Relaxed crystal structures

Tl2HgTe4 (I-4), relaxed in r2SCAN+rVV10:
{"group": "I-4", "cell": {"a": 6.282, "c": 12.697}, "sites": [["Hg", "2a", 0, 0, 0], ["Tl", "2c", 0, 0.5, 0.25], ["Tl", "2b", 0, 0, 0.5], ["Te", "8g", 0.2133, 0.2817, 0.8612]]}

CsInSnTe4 (I-4), relaxed in r2SCAN+rVV10:
{"group": "I-4", "cell": {"a": 9.116, "c": 6.904}, "sites": [["In", "2a", 0, 0, 0], ["Sn", "2b", 0, 0, 0.5], ["Cs", "2c", 0, 0.5, 0.25], ["Te", "8g", 0.2046, 0.1282, 0.2558]]}

TlAgSnTe4 (I-4), relaxed in r2SCAN+rVV10:
{"group": "I-4", "cell": {"a": 6.218, "c": 12.435}, "sites": [["Ag", "2a", 0, 0, 0], ["Tl", "2c", 0, 0.5, 0.25], ["Sn", "2b", 0, 0, 0.5], ["Te", "8g", 0.2149, 0.2873, 0.865]]}

BaHgSnTe4 (I-4), relaxed in r2SCAN+rVV10:
{"group": "I-4", "cell": {"a": 7.702, "c": 8.95}, "sites": [["Ba", "2a", 0, 0, 0], ["Sn", "2b", 0, 0, 0.5], ["Hg", "2c", 0, 0.5, 0.25], ["Te", "8g", 0.2883, 0.2984, 0.8234]]}

TlInGeTe4 (I-4), relaxed in r2SCAN+rVV10:
{"group": "I-4", "cell": {"a": 7.454, "c": 8.851}, "sites": [["Tl", "2a", 0, 0, 0], ["Ge", "2b", 0, 0, 0.5], ["In", "2c", 0, 0.5, 0.25], ["Te", "8g", 0.2889, 0.2978, 0.8428]]}

RbTlGeTe4 (I-4), relaxed in r2SCAN+rVV10:
{"group": "I-4", "cell": {"a": 7.662, "c": 9.204}, "sites": [["Rb", "2a", 0, 0, 0], ["Ge", "2b", 0, 0, 0.5], ["Tl", "2c", 0, 0.5, 0.25], ["Te", "8g", 0.2996, 0.304, 0.8451]]}

RbTlGeTe4 (I-4), relaxed in r2SCAN:
{"group": "I-4", "cell": {"a": 7.783, "c": 9.458}, "sites": [["Rb", "2a", 0, 0, 0], ["Ge", "2b", 0, 0, 0.5], ["Tl", "2c", 0, 0.5, 0.25], ["Te", "8g", 0.3089, 0.2998, 0.8488]]}

RbInGeTe4 (I-4), relaxed in r2SCAN:
{"group": "I-4", "cell": {"a": 7.748, "c": 9.49}, "sites": [["Rb", "2a", 0, 0, 0], ["Ge", "2b", 0, 0, 0.5], ["In", "2c", 0, 0.5, 0.25], ["Te", "8g", 0.3149, 0.2917, 0.8488]]}

KInGeTe4 (I-4), relaxed in r2SCAN:
{"group": "I-4", "cell": {"a": 7.578, "c": 9.449}, "sites": [["K", "2a", 0, 0, 0], ["Ge", "2b", 0, 0, 0.5], ["In", "2c", 0, 0.5, 0.25], ["Te", "8g", 0.3041, 0.2939, 0.848]]}

KInSnTe4 (I-4), relaxed in r2SCAN:
{"group": "I-4", "cell": {"a": 7.727, "c": 9.73}, "sites": [["K", "2a", 0, 0, 0], ["Sn", "2b", 0, 0, 0.5], ["In", "2c", 0, 0.5, 0.25], ["Te", "8g", 0.2982, 0.2821, 0.8424]]}
